Relaxed point defects in PdSn2 (I41/acd)

Each is one defect in a periodic cell, named by the atoms that it adds and removes. Nearby atoms may have rearranged, and its site needn't be the most stable one. Unless it was free, the lattice is the bulk crystal's, which may come from another functional.

One Pd vacancy (Pd31Sn64), relaxed in r2SCAN:
95
Lattice="0 13.0626 0 13.0626 0 0 16.3282 16.3282 -12.2817" pbc="T T T"
Sn 27.761 16.34 -12.275
Sn 27.751 19.594 -12.277
Sn 17.96 29.381 -12.276
Pd 22.845 14.695 -10.654
Pd 19.586 17.964 -10.652
Pd 16.324 21.219 -10.658
Pd 22.849 21.228 -10.664
Pd 19.591 24.489 -10.659
Pd 16.326 14.695 -10.649
Pd 26.122 17.967 -10.641
Pd 26.122 24.487 -10.649
Sn 17.367 12.466 -9.225
Sn 23.894 12.472 -9.219
Sn 14.094 13.66 -9.215
Sn 20.624 13.661 -9.218
Sn 18.555 15.735 -9.18
Sn 25.084 15.732 -9.214
Sn 15.285 16.921 -9.205
Sn 21.82 16.929 -9.222
Sn 17.362 19.003 -9.218
Sn 23.891 19.004 -9.224
Sn 14.096 20.193 -9.182
Sn 20.627 20.194 -9.222
Sn 18.556 22.267 -9.224
Sn 25.088 22.267 -9.219
Sn 15.289 23.457 -9.221
Sn 21.822 23.459 -9.224
Pd 13.067 11.44 -7.774
Pd 19.594 11.432 -7.782
Pd 16.32 14.684 -7.783
Pd 22.859 14.703 -7.78
Pd 13.057 17.956 -7.774
Pd 19.602 17.98 -7.782
Pd 16.338 21.242 -7.789
Pd 22.86 21.229 -7.788
Sn 14.694 9.787 -6.156
Sn 17.977 9.792 -6.15
Sn 21.236 9.795 -6.158
Sn 17.956 13.062 -6.158
Sn 21.227 13.06 -6.151
Sn 21.217 16.318 -6.159
Sn 11.427 19.599 -6.16
Sn 21.221 19.603 -6.151
Sn 11.437 9.802 -6.149
Sn 11.415 13.059 -6.146
Sn 14.683 13.076 -6.142
Sn 11.444 16.323 -6.143
Sn 14.751 16.355 -6.085
Sn 17.939 16.376 -6.106
Sn 14.724 19.554 -6.107
Sn 17.897 19.558 -6.093
Pd 6.559 8.171 -4.518
Pd 13.056 8.184 -4.514
Pd 9.793 11.42 -4.508
Pd 16.322 11.423 -4.522
Pd 6.538 14.663 -4.514
Pd 13.03 14.683 -4.498
Pd 9.795 17.953 -4.525
Sn 7.566 5.916 -3.09
Sn 14.145 5.941 -3.11
Sn 4.316 7.08 -3.109
Sn 10.86 7.111 -3.081
Sn 8.779 9.191 -3.07
Sn 15.314 9.189 -3.083
Sn 5.484 10.367 -3.081
Sn 12.035 10.4 -3.065
Sn 7.562 12.452 -3.068
Sn 14.112 12.488 -3.072
Sn 4.286 13.662 -3.082
Sn 10.82 13.663 -3.06
Sn 8.738 15.742 -3.08
Sn 15.282 15.769 -3.101
Sn 5.455 16.912 -3.107
Sn 12.033 16.938 -3.073
Pd 3.267 4.895 -1.729
Pd 9.803 4.894 -1.643
Pd 6.54 8.162 -1.649
Pd 13.078 8.158 -1.644
Pd 3.265 11.431 -1.644
Pd 9.805 11.434 -1.635
Pd 6.529 14.706 -1.643
Pd 13.069 14.7 -1.63
Sn 4.894 0.013 -0.005
Sn 1.638 3.264 -0.014
Sn 4.885 3.277 -0.023
Sn 8.167 3.264 -0.004
Sn 1.639 6.511 -0.024
Sn 4.896 6.538 -0.022
Sn 8.163 6.523 -0.014
Sn 11.435 6.536 -0.006
Sn 1.636 9.794 -0.007
Sn 4.895 9.797 -0.012
Sn 8.169 9.797 -0.006
Sn 11.43 9.796 -0.008
Sn 8.16 13.057 -0.007
